Relaxed point defects in LiSiGe2P3 (Pmc21)

Each is one defect in a periodic cell, named by the atoms that it adds and removes. Nearby atoms may have rearranged, and its site needn't be the most stable one. Unless it was free, the lattice is the bulk crystal's, which may come from another functional.

P in place of one Li atom (Ge16Li7P25Si8, charge -2), loosely relaxed in r2SCAN:
56
Lattice="7.1648 7.9694 0 7.1648 -7.9694 0 7.1648 0 -9.8559" pbc="T T T"
P 16.049 -4.624 -9.826
Si 14.307 6.326 -9.655
Si 14.338 -1.765 -9.598
Si 17.892 -1.774 -9.605
Si 10.763 -1.637 -9.649
P 7.142 0.443 -8.86
P 17.895 0.355 -8.852
P 10.763 0.456 -8.863
P 14.346 0.365 -8.847
Li 16.133 2.881 -8.776
Li 12.83 -5.119 -8.729
Li 12.335 2.851 -8.707
P 10.745 -3.165 -8.023
P 14.33 4.797 -8.03
P 14.231 -3.171 -7.868
P 10.836 4.771 -7.892
Ge 12.528 -0.069 -7.377
Ge 16.123 -0.14 -7.364
Ge 8.954 0.011 -7.408
Ge 12.542 7.89 -7.375
Ge 8.952 -2.433 -6.594
Ge 16.126 -2.572 -6.528
Ge 12.462 -2.43 -6.493
Ge 12.6 5.522 -6.511
P 12.562 -6.045 -6.124
P 12.518 1.931 -6.127
P 16.126 1.881 -6.129
P 8.955 1.959 -6.079
Si 10.784 -6.39 -4.814
Si 14.3 1.58 -4.822
Si 7.187 1.587 -4.726
Si 10.727 1.591 -4.73
P 3.614 -0.455 -3.852
P 14.301 -0.455 -3.86
Li 5.407 -2.746 -3.824
Li 12.515 -2.748 -3.805
P 7.22 -0.413 -3.763
P 10.697 -0.41 -3.769
Li 8.966 5.087 -3.808
Li 8.946 -2.632 -3.729
P 7.119 -4.771 -3.291
P 10.8 -4.774 -3.274
P 7.129 3.235 -3.206
P 10.783 3.238 -3.212
Ge 1.79 0.004 -2.44
Ge 5.406 0.074 -2.353
Ge 12.511 0.079 -2.36
Ge 8.962 0.084 -2.165
Ge 8.954 -5.507 -2.012
Ge 8.958 2.603 -1.777
Ge 5.365 2.594 -1.696
Ge 12.554 2.603 -1.705
P 12.52 -1.97 -1.153
P 5.385 -1.971 -1.145
P 8.955 6.015 -1.145
P 8.94 -2.61 -0.899

P in place of one Li atom (Ge16Li7P25Si8, charge +1, atomic moments summing to 0.5 μB), relaxed in r2SCAN:
56
Lattice="7.1648 7.9694 0 7.1648 -7.9694 0 7.1648 0 -9.8559" pbc="T T T"
Si 14.348 -1.583 -9.763
Si 17.88 -1.583 -9.764
Si 10.755 -1.593 -9.636
Si 14.307 6.377 -9.636
P 16.114 -4.628 -9.059
P 14.332 0.43 -8.792
P 17.897 0.429 -8.792
P 7.126 0.473 -8.788
P 10.772 0.473 -8.787
Li 12.376 -5.2 -8.717
Li 12.689 2.766 -8.72
Li 16.113 2.86 -8.726
P 14.432 -3.236 -8.241
P 10.631 4.734 -8.243
P 10.71 -3.158 -8.042
P 14.352 4.812 -8.043
Ge 8.948 0.003 -7.364
Ge 12.547 -0.117 -7.316
Ge 16.114 -0.097 -7.331
Ge 12.516 7.852 -7.316
Ge 12.538 -2.653 -6.606
Ge 16.115 -2.577 -6.596
Ge 12.522 5.315 -6.605
Ge 8.948 -2.424 -6.54
P 12.509 -6.042 -6.094
P 12.554 1.928 -6.094
P 16.113 1.92 -6.069
P 8.948 1.967 -6.07
Si 7.149 1.628 -4.75
Si 10.749 1.628 -4.751
Si 10.73 -6.339 -4.71
Si 14.332 1.631 -4.71
P 10.782 -0.451 -3.926
P 7.116 -0.45 -3.925
Li 8.947 -2.858 -3.819
P 3.569 -0.425 -3.828
P 14.329 -0.425 -3.828
Li 5.292 -2.825 -3.722
Li 12.608 -2.824 -3.723
Li 8.95 5.086 -3.734
P 7.136 -4.758 -3.092
P 10.763 -4.756 -3.094
P 7.155 3.183 -3.139
P 10.747 3.183 -3.14
Ge 8.95 0.081 -2.521
Ge 1.784 0.048 -2.35
Ge 5.374 0.088 -2.397
Ge 12.522 0.088 -2.398
Ge 8.951 -5.429 -1.711
Ge 8.952 2.51 -1.686
Ge 5.401 2.545 -1.635
Ge 12.498 2.543 -1.632
P 8.949 -1.902 -1.266
P 5.355 -1.927 -1.17
P 12.543 -1.927 -1.171
P 8.948 6.032 -1.111

P in place of one Li atom (Ge16Li7P25Si8, charge -1, atomic moments summing to 0.5 μB), loosely relaxed in r2SCAN:
56
Lattice="7.1648 7.9694 0 7.1648 -7.9694 0 7.1648 0 -9.8559" pbc="T T T"
Si 14.31 6.324 -9.652
Si 14.312 -1.723 -9.576
Si 17.921 -1.74 -9.587
Si 10.764 -1.639 -9.647
P 17.898 0.386 -8.851
P 7.153 0.454 -8.881
P 10.754 0.465 -8.887
P 14.34 0.4 -8.839
Li 12.845 -5.111 -8.737
Li 12.347 2.854 -8.704
Li 16.132 2.883 -8.683
P 10.752 -3.149 -8.007
P 14.327 4.814 -8.015
P 14.229 -3.149 -7.868
P 10.833 4.777 -7.906
Ge 12.512 -0.06 -7.393
Ge 16.124 -0.142 -7.368
Ge 8.956 0 -7.429
Ge 12.553 7.891 -7.396
Ge 8.953 -2.429 -6.584
Ge 16.128 -2.571 -6.53
Ge 12.464 -2.412 -6.476
Ge 12.592 5.529 -6.501
P 12.569 -6.068 -6.113
P 8.953 1.94 -6.089
P 12.506 1.911 -6.108
P 16.125 1.863 -6.116
Si 10.783 -6.405 -4.804
Si 14.299 1.562 -4.812
Si 7.189 1.57 -4.734
Si 10.718 1.572 -4.734
P 14.303 -0.472 -3.853
Li 5.379 -2.77 -3.813
Li 12.544 -2.77 -3.796
Li 8.948 -2.691 -3.81
P 3.61 -0.471 -3.848
P 7.192 -0.463 -3.799
P 10.717 -0.46 -3.799
Li 8.967 5.073 -3.815
P 7.12 -4.785 -3.288
P 10.812 -4.785 -3.273
P 7.157 3.184 -3.171
P 10.763 3.186 -3.174
Ge 1.79 -0.006 -2.431
Ge 5.394 0.065 -2.351
Ge 12.519 0.071 -2.355
Ge 8.955 0.074 -2.285
Ge 8.962 -5.5 -2.024
Ge 5.369 2.58 -1.677
Ge 8.962 2.613 -1.687
Ge 12.565 2.591 -1.682
P 5.385 -1.976 -1.142
P 12.525 -1.973 -1.15
P 8.957 6.003 -1.14
P 8.94 -2.409 -0.931
P 8.834 -4.489 -0.04

P in place of one Ge atom (Ge15Li8P25Si8, charge -1), relaxed in r2SCAN:
56
Lattice="7.1648 7.9694 0 7.1648 -7.9694 0 7.1648 0 -9.8559" pbc="T T T"
Si 10.749 -1.583 -9.683
Si 14.35 -1.583 -9.693
Si 17.893 -1.581 -9.694
Si 14.327 6.386 -9.682
P 7.129 0.486 -8.822
P 10.781 0.486 -8.822
Li 8.965 2.71 -8.765
Li 12.369 -5.262 -8.744
P 14.411 0.4 -8.68
P 17.832 0.402 -8.68
Li 12.707 2.714 -8.745
Li 16.123 2.734 -8.623
P 14.332 -3.25 -8.191
P 10.744 4.721 -8.193
P 10.757 -3.15 -8.083
P 14.32 4.819 -8.082
Ge 8.955 -0.042 -7.396
Ge 12.556 -0.089 -7.325
Ge 12.521 7.88 -7.324
P 16.121 -2.618 -7.059
Ge 16.122 -0.151 -7.034
Ge 12.581 -2.569 -6.605
Ge 8.956 -2.486 -6.594
Ge 12.495 5.398 -6.606
P 12.519 -6.048 -6.08
P 8.956 1.924 -6.091
P 12.555 1.921 -6.082
P 16.119 2.455 -5.894
Si 7.156 1.611 -4.759
Si 10.755 1.611 -4.758
Si 10.696 -6.242 -4.717
Si 14.377 1.728 -4.718
Li 8.974 5.2 -4.329
Li 8.954 -3.082 -3.921
P 7.158 -0.458 -3.907
P 10.753 -0.458 -3.905
P 3.549 -0.397 -3.931
P 14.361 -0.396 -3.932
Li 5.386 -2.868 -3.754
Li 12.53 -2.868 -3.756
P 7.168 3.191 -3.173
P 10.743 3.192 -3.173
P 7.107 -4.786 -3.027
P 10.804 -4.785 -3.028
Ge 5.37 0.086 -2.455
Ge 12.542 0.088 -2.455
Ge 8.955 -7.905 -2.426
Ge 8.955 0.072 -2.447
Ge 8.955 2.57 -1.699
Ge 8.956 -5.45 -1.633
Ge 5.456 2.501 -1.626
Ge 12.456 2.503 -1.624
P 5.367 -1.903 -1.177
P 8.957 -1.931 -1.199
P 12.546 -1.902 -1.179
P 8.956 6.031 -1.161

P in place of one Ge atom (Ge15Li8P25Si8, charge -3), loosely relaxed in r2SCAN:
56
Lattice="7.1648 7.9694 0 7.1648 -7.9694 0 7.1648 0 -9.8559" pbc="T T T"
Si 10.725 -1.685 -9.713
Si 17.976 -1.599 -9.705
Si 14.352 6.337 -9.692
Si 14.361 -1.64 -9.605
P 18.056 0.567 -9.13
P 7.23 0.459 -8.855
P 10.779 0.39 -8.842
Li 12.451 -5.068 -8.69
P 14.413 0.375 -8.7
Li 16.084 2.635 -8.725
Li 12.487 2.972 -8.73
Li 8.983 3.04 -8.515
P 10.559 -3.335 -8.287
P 10.746 4.792 -8.202
P 14.297 4.813 -8.064
P 14.312 -3.167 -7.916
Ge 19.658 -0.017 -7.528
Ge 8.994 -0.126 -7.396
Ge 12.574 -0.166 -7.34
Ge 16.197 -0.384 -7.16
Ge 8.97 -2.593 -6.662
Ge 12.413 5.52 -6.704
Ge 12.427 -2.574 -6.56
P 12.523 -6.067 -6.124
P 8.986 1.867 -6.101
P 12.555 1.867 -6.101
P 16.113 1.852 -6.101
P 14.863 -2.113 -6.025
Si 10.731 -6.367 -4.763
Si 7.159 1.552 -4.802
Si 10.773 1.577 -4.741
Si 14.359 1.644 -4.745
Li 5.433 -2.791 -3.93
Li 9.034 -2.84 -3.865
P 3.562 -0.45 -3.851
P 7.167 -0.499 -3.911
Li 8.945 5.134 -3.902
Li 12.778 -2.774 -3.849
P 10.802 -0.447 -3.802
P 14.334 -0.34 -3.747
P 10.796 -4.777 -3.172
P 7.18 -4.71 -3.185
P 7.167 3.109 -3.189
P 10.738 3.178 -3.166
Ge 5.391 0.023 -2.408
Ge 8.948 0.026 -2.412
Ge 8.972 -7.815 -2.345
Ge 12.55 0.162 -2.276
Ge 8.981 -5.321 -1.678
Ge 5.404 2.512 -1.689
Ge 8.939 2.505 -1.698
Ge 12.543 2.638 -1.654
P 8.974 -1.961 -1.157
P 12.595 -1.941 -1.216
P 8.962 6.061 -1.225
P 5.411 -1.989 -1.142

P in place of one Si atom (Ge16Li8P25Si7, charge -1), relaxed in r2SCAN:
56
Lattice="7.1648 7.9694 0 7.1648 -7.9694 0 7.1648 0 -9.8559" pbc="T T T"
P 14.3 -1.71 -9.767
Si 10.694 -1.559 -9.697
Si 17.975 -1.562 -9.723
Si 14.334 6.353 -9.709
P 14.311 0.329 -8.88
P 7.167 0.451 -8.821
P 10.738 0.479 -8.783
P 17.93 0.478 -8.804
Li 12.497 -5.09 -8.734
Li 8.971 2.889 -8.728
Li 12.501 2.901 -8.718
Li 16.158 2.905 -8.716
P 14.291 -3.152 -8.061
P 10.73 -3.111 -8.075
P 14.326 4.816 -8.08
P 10.76 4.856 -8.098
Ge 12.543 -0.093 -7.372
Ge 16.118 -0.105 -7.408
Ge 12.557 7.897 -7.354
Ge 8.935 -0.074 -7.347
Ge 8.935 -2.525 -6.581
Ge 12.514 -2.521 -6.57
Ge 16.122 -2.531 -6.618
Ge 12.546 5.445 -6.59
P 12.55 -6.045 -6.09
P 8.944 1.931 -6.095
P 12.565 1.928 -6.117
P 16.11 1.898 -6.125
Si 10.747 -6.392 -4.774
Si 10.756 1.606 -4.779
Si 14.337 1.606 -4.757
Si 7.168 1.611 -4.726
P 3.602 -0.481 -3.871
P 10.731 -0.459 -3.9
P 14.339 -0.466 -3.901
Li 12.494 -2.854 -3.784
Li 5.354 -2.848 -3.799
Li 8.998 -2.85 -3.794
P 7.174 -0.444 -3.831
Li 8.987 5.125 -3.81
P 10.74 -4.824 -3.165
P 10.761 3.164 -3.161
P 7.173 -4.809 -3.143
P 7.168 3.187 -3.136
Ge 1.8 0.04 -2.424
Ge 12.535 0.035 -2.443
Ge 5.358 0.067 -2.383
Ge 8.995 0.076 -2.39
Ge 8.966 -5.463 -1.676
Ge 5.362 2.546 -1.67
Ge 8.976 2.545 -1.671
Ge 12.541 2.502 -1.682
P 5.226 -1.932 -1.162
P 9.15 -1.928 -1.214
P 12.556 -1.95 -1.177
P 8.951 6.021 -1.166

P in place of one Si atom (Ge16Li8P25Si7, charge -3), relaxed in r2SCAN:
56
Lattice="7.1648 7.9694 0 7.1648 -7.9694 0 7.1648 0 -9.8559" pbc="T T T"
Si 17.891 -1.596 -9.809
Si 14.344 6.387 -9.716
Si 10.968 -1.746 -9.597
P 13.44 -1.758 -9.291
P 14.192 0.294 -8.863
P 17.905 0.457 -8.859
Li 12.481 2.818 -8.896
Li 12.448 -4.993 -8.798
P 10.774 0.376 -8.788
P 7.16 0.474 -8.814
Li 8.96 2.901 -8.718
Li 16.14 2.929 -8.671
P 10.753 4.836 -8.164
P 14.286 4.831 -8.104
P 10.688 -3.197 -7.912
P 14.229 -3.22 -7.926
Ge 16.073 -0.139 -7.485
Ge 8.944 -0.094 -7.362
Ge 12.518 7.92 -7.383
Ge 12.498 -0.094 -7.248
Ge 16.147 -2.527 -6.636
Ge 12.497 5.444 -6.64
Ge 8.851 -2.524 -6.533
Ge 12.466 -2.599 -6.379
P 16.094 1.847 -6.172
P 12.532 -6.04 -6.087
P 8.965 1.926 -6.126
P 12.545 1.981 -6.07
Si 10.741 -6.374 -4.763
Si 10.751 1.647 -4.753
Si 14.34 1.603 -4.767
Si 7.162 1.633 -4.735
P 14.394 -0.466 -3.91
P 10.714 -0.434 -3.941
Li 5.477 -2.68 -3.832
P 3.643 -0.401 -3.794
P 7.128 -0.379 -3.813
Li 12.531 -2.826 -3.689
Li 8.929 -2.746 -3.662
Li 9.077 5.231 -3.75
P 10.668 -4.701 -3.276
P 7.181 -4.791 -3.162
P 7.251 3.294 -3.243
P 10.741 3.197 -3.124
Ge 12.549 0.058 -2.522
Ge 8.961 0.039 -2.378
Ge 1.824 0.076 -2.369
Ge 5.4 0.171 -2.254
Ge 5.367 2.675 -1.878
Ge 8.987 -5.362 -1.694
Ge 8.937 2.544 -1.68
Ge 12.557 2.497 -1.697
P 5.326 -2.533 -1.153
P 12.572 -1.907 -1.201
P 8.92 -1.902 -1.127
P 9.01 6.056 -1.091

P in place of one Si atom (Ge16Li8P25Si7, charge -5), loosely relaxed in r2SCAN:
56
Lattice="7.1648 7.9694 0 7.1648 -7.9694 0 7.1648 0 -9.8559" pbc="T T T"
P 13.43 -1.795 -9.785
Si 17.923 -1.572 -9.812
Si 14.322 6.444 -9.693
Si 10.948 -1.798 -9.623
Li 12.307 -4.862 -8.964
P 10.762 0.394 -8.923
P 17.971 0.51 -8.9
P 14.388 0.921 -8.905
P 7.146 0.535 -8.799
Li 16.01 -4.975 -8.665
Li 12.741 2.947 -8.688
Li 15.912 3.008 -8.472
P 14.164 -3.158 -8.119
P 10.751 4.895 -8.147
P 14.275 4.978 -8
P 10.677 -3.083 -7.805
Ge 12.66 -0.008 -7.595
Ge 16.064 0.048 -7.601
Ge 12.51 -7.957 -7.36
Ge 8.983 -0.018 -7.408
Ge 16.027 -2.377 -6.79
Ge 12.447 5.542 -6.574
Ge 12.575 -2.393 -6.498
Ge 8.866 -2.361 -6.442
P 8.959 1.929 -6.091
P 12.552 1.877 -6.1
P 16.204 1.882 -6.069
P 12.539 -6.025 -5.99
Si 10.759 1.504 -4.793
Si 14.381 1.527 -4.812
Si 7.17 1.573 -4.668
Si 10.776 -6.409 -4.636
P 10.668 -0.583 -3.984
P 14.451 -0.557 -3.962
Li 9.039 5.189 -3.877
Li 12.616 -2.862 -3.777
Li 5.323 -2.748 -3.67
P 3.665 -0.443 -3.694
P 7.109 -0.433 -3.705
Li 8.961 -2.806 -3.606
P 7.194 -4.863 -3.223
P 10.755 3.072 -3.209
P 7.233 3.219 -3.157
P 10.74 -4.76 -3.135
Ge 12.559 -0.072 -2.616
Ge 1.801 0.017 -2.347
Ge 8.989 -0.02 -2.337
Ge 5.42 0.056 -2.06
Ge 12.572 2.38 -1.779
Ge 8.942 -5.428 -1.673
Ge 9.008 2.491 -1.663
Ge 5.414 2.589 -1.701
P 12.595 -1.95 -1.181
P 4.957 -3.086 -1.105
P 8.917 -1.927 -1.06
P 8.968 6.01 -1.055

P in place of one Si atom (Ge16Li8P25Si7, charge -2, atomic moments summing to 0.4 μB), relaxed in r2SCAN:
56
Lattice="7.1648 7.9694 0 7.1648 -7.9694 0 7.1648 0 -9.8559" pbc="T T T"
Si 17.884 -1.611 -9.799
Si 14.342 6.376 -9.701
Si 10.923 -1.652 -9.62
P 13.46 -1.633 -9.305
P 17.909 0.452 -8.862
Li 12.467 -5.066 -8.755
P 10.765 0.429 -8.76
P 14.198 0.369 -8.81
P 7.158 0.47 -8.813
Li 12.472 2.823 -8.775
Li 16.116 -5.066 -8.736
Li 16.171 2.942 -8.689
P 10.743 4.831 -8.149
P 14.298 4.821 -8.091
P 10.722 -3.175 -7.985
P 14.213 -3.179 -8.009
Ge 16.085 -0.116 -7.473
Ge 8.938 -0.079 -7.351
Ge 12.518 7.908 -7.388
Ge 12.488 -0.07 -7.218
Ge 16.112 -2.522 -6.665
Ge 8.892 -2.525 -6.562
Ge 12.5 5.444 -6.641
Ge 12.473 -2.596 -6.424
P 12.533 -6.056 -6.092
P 8.961 1.936 -6.103
P 16.104 1.863 -6.14
P 12.538 2 -6.041
Si 10.738 -6.394 -4.773
Si 7.17 1.605 -4.754
Si 14.336 1.614 -4.748
Si 10.748 1.652 -4.727
Li 5.479 -2.768 -3.941
P 3.598 -0.461 -3.854
P 7.176 -0.445 -3.888
P 10.748 -0.424 -3.906
P 14.362 -0.448 -3.877
Li 8.998 5.189 -3.758
Li 12.54 -2.867 -3.703
Li 8.998 -2.777 -3.67
P 7.192 -4.779 -3.153
P 10.71 -4.781 -3.216
P 7.209 3.195 -3.178
P 10.718 3.199 -3.108
Ge 12.548 0.076 -2.453
Ge 8.966 0.012 -2.379
Ge 1.813 0.068 -2.373
Ge 5.41 0.076 -2.406
Ge 5.363 2.578 -1.763
Ge 8.981 -5.39 -1.675
Ge 8.935 2.498 -1.653
Ge 12.552 2.544 -1.692
P 5.333 -2.134 -1.29
P 12.57 -1.934 -1.19
P 8.919 -1.929 -1.128
P 8.998 6.052 -1.093

P in place of one Si atom (Ge16Li8P25Si7, charge -4, atomic moments summing to 0.4 μB), relaxed in r2SCAN:
56
Lattice="7.1648 7.9694 0 7.1648 -7.9694 0 7.1648 0 -9.8559" pbc="T T T"
P 13.892 -1.869 -9.791
Si 17.867 -1.553 -9.757
Si 10.744 -1.854 -9.701
Si 14.277 6.415 -9.682
P 10.798 0.325 -9.009
Li 12.371 -4.894 -8.934
P 17.948 0.521 -8.861
P 14.433 0.974 -8.884
P 7.168 0.514 -8.816
Li 8.951 2.944 -8.656
Li 12.808 2.966 -8.688
Li 15.918 2.993 -8.442
P 14.31 -3.243 -8.103
P 10.737 4.905 -8.109
P 14.278 4.965 -7.981
P 10.654 -3.15 -7.892
Ge 12.704 -0.023 -7.655
Ge 16.065 0.075 -7.518
Ge 12.522 -7.96 -7.363
Ge 9.02 -0.042 -7.43
Ge 16.07 -2.367 -6.704
Ge 12.591 -2.416 -6.632
Ge 12.454 5.551 -6.557
Ge 8.89 -2.387 -6.465
P 12.531 1.828 -6.112
P 8.994 1.925 -6.123
P 12.526 -6.014 -6.012
P 16.182 1.904 -6.013
Si 10.746 1.501 -4.774
Si 14.345 1.524 -4.783
Si 7.173 1.591 -4.719
Si 10.785 -6.394 -4.619
P 10.645 -0.569 -3.898
P 14.401 -0.556 -3.934
Li 8.997 5.177 -3.92
Li 12.541 -2.837 -3.835
Li 8.852 -2.81 -3.671
P 3.667 -0.437 -3.688
P 7.1 -0.402 -3.743
Li 5.274 -2.743 -3.644
P 7.149 -4.877 -3.167
P 10.753 3.094 -3.198
P 7.223 3.25 -3.216
P 10.706 -4.743 -3.125
Ge 12.535 -0.049 -2.555
Ge 1.783 0.007 -2.361
Ge 8.928 0.035 -2.325
Ge 5.425 0.099 -2.093
Ge 8.923 -5.459 -1.652
Ge 12.52 2.381 -1.719
Ge 5.417 2.624 -1.739
Ge 8.967 2.554 -1.679
P 12.522 -1.946 -1.155
P 8.83 -1.949 -1.071
P 8.88 5.957 -1.129
P 5.138 -2.882 -1.004

P in place of one Ge atom (Ge31Li16P49Si16, charge +1), relaxed in r2SCAN:
112
Lattice="14.3296 0 0 7.1648 -7.9694 -9.8559 7.1648 7.9694 -9.8559" pbc="T T T"
P 14.322 0.477 -18.675
P 17.909 0.478 -18.673
P 21.49 0.471 -18.669
P 25.071 0.47 -18.669
Ge 12.535 -0.06 -17.206
Ge 16.114 -0.05 -17.213
Ge 19.696 -0.057 -17.205
Ge 23.28 -0.055 -17.204
Ge 12.535 -2.523 -16.46
Ge 16.116 -2.508 -16.46
Ge 19.699 -2.52 -16.459
Ge 23.282 -2.523 -16.461
P 12.554 1.955 -15.97
P 16.125 1.95 -15.956
P 19.698 1.958 -15.969
P 23.291 1.961 -15.973
Si 10.756 1.641 -14.628
Si 14.336 1.623 -14.612
Si 17.913 1.623 -14.612
Si 21.493 1.641 -14.628
P 10.755 -0.432 -13.77
P 21.495 -0.432 -13.771
Li 23.28 -2.854 -13.691
Li 12.534 -2.849 -13.681
Li 16.115 -2.832 -13.665
Li 19.696 -2.85 -13.679
P 14.336 -0.445 -13.741
P 17.915 -0.445 -13.741
P 10.75 -4.795 -13.009
P 14.337 -4.793 -13.004
P 17.909 -4.794 -13.002
P 21.497 -4.796 -13.008
P 10.751 3.197 -13.024
P 14.337 3.191 -13.02
P 17.904 3.191 -13.021
P 21.492 3.198 -13.025
Ge 8.96 0.111 -12.322
Ge 12.538 0.093 -12.293
Ge 16.126 0.092 -12.274
Ge 19.713 0.094 -12.294
Ge 8.959 2.564 -11.554
Ge 8.961 -5.437 -11.54
Ge 12.543 -5.432 -11.537
Ge 16.125 -5.425 -11.52
Ge 19.709 -5.437 -11.537
Ge 12.542 2.561 -11.541
Ge 16.123 2.564 -11.532
Ge 19.705 2.564 -11.544
P 8.949 -1.889 -11.06
P 12.529 -1.921 -11.032
P 16.113 -1.92 -11.019
P 19.698 -1.92 -11.032
P 16.114 6.047 -11.037
P 8.95 6.056 -11.036
P 12.53 6.052 -11.029
P 19.698 6.051 -11.03
Si 7.167 -1.557 -9.719
Si 10.733 -1.557 -9.719
Si 14.317 -1.598 -9.676
Si 17.912 -1.6 -9.676
Si 7.162 6.383 -9.691
Si 10.739 6.384 -9.689
Si 14.326 6.378 -9.691
Si 17.905 6.378 -9.691
Li 8.961 -5.186 -8.766
P 7.138 0.49 -8.822
P 10.759 0.492 -8.825
P 14.326 0.466 -8.809
P 17.904 0.463 -8.807
Li 8.964 2.963 -8.786
Li 12.668 -5.226 -8.749
Li 19.586 -5.229 -8.748
Li 16.127 -5.128 -8.736
Li 12.579 2.92 -8.744
Li 16.128 2.883 -8.734
Li 19.677 2.917 -8.745
P 14.287 -3.172 -8.082
P 17.946 -3.176 -8.084
P 7.244 -3.081 -8.053
P 7.167 4.824 -8.086
P 10.743 4.826 -8.084
P 14.328 4.82 -8.086
P 17.91 4.818 -8.087
P 10.659 -3.078 -8.047
Ge 8.949 0.019 -7.426
Ge 5.357 -0.051 -7.335
Ge 16.114 -0.077 -7.343
Ge 12.541 -0.046 -7.34
P 8.948 -2.346 -6.842
Ge 16.115 -2.556 -6.603
Ge 5.39 -2.505 -6.571
Ge 12.509 -2.496 -6.568
P 8.962 1.933 -6.086
P 16.128 1.94 -6.11
P 5.382 1.959 -6.102
P 12.542 1.96 -6.102
Si 3.587 1.623 -4.76
Si 14.336 1.623 -4.76
Si 7.16 1.617 -4.746
Si 10.762 1.617 -4.745
Li 8.946 -2.798 -3.908
P 10.748 -0.451 -3.892
P 14.334 -0.45 -3.909
P 3.59 -0.449 -3.906
P 7.174 -0.449 -3.888
Li 5.363 -2.848 -3.757
Li 12.534 -2.848 -3.759
Li 16.114 -2.842 -3.796
Ge 1.797 0.08 -2.446
Ge 5.375 0.077 -2.434
Ge 8.962 0.086 -2.422
Ge 12.549 0.075 -2.437

One Li vacancy (Ge32Li15P48Si16, charge -1), relaxed in r2SCAN:
111
Lattice="14.3296 0 0 7.1648 -7.9694 -9.8559 7.1648 7.9694 -9.8559" pbc="T T T"
P 14.303 0.48 -18.712
P 17.924 0.482 -18.715
P 21.493 0.461 -18.672
P 25.069 0.462 -18.669
Ge 16.114 0.023 -17.269
Ge 12.545 -0.065 -17.225
Ge 19.684 -0.063 -17.229
Ge 23.28 -0.067 -17.21
Ge 12.536 -2.52 -16.455
Ge 19.695 -2.516 -16.456
Ge 23.281 -2.527 -16.455
Ge 16.114 -2.439 -16.463
P 12.55 1.929 -15.953
P 19.707 1.929 -15.954
P 23.293 1.934 -15.954
P 16.129 1.982 -15.954
Si 10.755 1.6 -14.607
Si 14.352 1.6 -14.612
Si 17.9 1.599 -14.613
Si 21.496 1.6 -14.607
Li 12.532 -2.859 -13.664
Li 16.118 -2.85 -13.681
Li 19.707 -2.859 -13.665
Li 23.284 -2.858 -13.653
P 10.751 -0.464 -13.731
P 14.335 -0.465 -13.736
P 17.919 -0.466 -13.736
P 21.503 -0.465 -13.731
P 10.746 -4.795 -13.012
P 14.334 -4.799 -13.012
P 17.908 -4.798 -13.012
P 21.496 -4.794 -13.01
P 10.747 3.163 -13.009
P 14.327 3.162 -13.009
P 17.914 3.161 -13.009
P 21.495 3.163 -13.009
Ge 8.963 0.067 -12.26
Ge 12.546 0.073 -12.273
Ge 16.128 0.071 -12.276
Ge 19.709 0.073 -12.273
Ge 8.961 -5.389 -11.457
Ge 12.538 -5.424 -11.534
Ge 16.123 -5.431 -11.535
Ge 19.708 -5.425 -11.535
Ge 8.959 2.535 -11.526
Ge 12.541 2.534 -11.53
Ge 16.123 2.534 -11.534
Ge 19.706 2.534 -11.53
P 8.948 -1.938 -11.008
P 12.532 -1.928 -11.017
P 16.113 -1.928 -11.016
P 19.694 -1.929 -11.018
P 8.948 6.043 -11.022
P 12.535 6.041 -11.03
P 16.114 6.042 -11.032
P 19.692 6.04 -11.031
Si 7.156 -1.613 -9.66
Si 10.745 -1.613 -9.659
Si 14.323 -1.602 -9.673
Si 17.908 -1.603 -9.673
Si 7.154 6.37 -9.676
Si 10.747 6.37 -9.676
Si 14.327 6.365 -9.684
Si 17.906 6.366 -9.684
P 7.168 0.463 -8.809
P 10.733 0.462 -8.808
P 14.325 0.469 -8.812
P 17.906 0.468 -8.812
Li 12.465 -5.092 -8.72
Li 16.119 -5.1 -8.731
Li 19.768 -5.099 -8.729
Li 8.956 2.862 -8.716
Li 12.526 2.865 -8.727
Li 16.121 2.861 -8.731
Li 19.715 2.864 -8.728
P 7.134 -3.181 -8.073
P 10.77 -3.182 -8.072
P 14.32 -3.16 -8.066
P 17.917 -3.16 -8.065
P 7.17 4.813 -8.068
P 10.736 4.814 -8.067
P 14.326 4.804 -8.078
P 17.911 4.804 -8.078
Ge 5.372 -0.051 -7.35
Ge 8.949 -0.099 -7.334
Ge 12.528 -0.051 -7.35
Ge 16.115 -0.058 -7.348
Ge 8.949 -2.61 -6.624
Ge 5.381 -2.497 -6.594
Ge 12.521 -2.497 -6.596
Ge 16.116 -2.522 -6.596
P 5.379 1.949 -6.098
P 8.964 1.932 -6.108
P 12.548 1.95 -6.097
P 16.128 1.944 -6.095
Si 7.172 1.615 -4.758
Si 10.75 1.616 -4.758
Si 3.588 1.616 -4.744
Si 14.334 1.617 -4.743
P 3.583 -0.453 -3.878
P 7.17 -0.454 -3.892
P 10.755 -0.455 -3.893
P 14.343 -0.452 -3.878
Li 5.369 -2.851 -3.815
Li 8.954 -2.858 -3.828
Li 12.54 -2.851 -3.815
Li 16.119 -2.843 -3.799
Ge 1.799 0.104 -2.397
Ge 5.38 0.081 -2.424
Ge 8.963 0.079 -2.431
Ge 12.546 0.08 -2.425
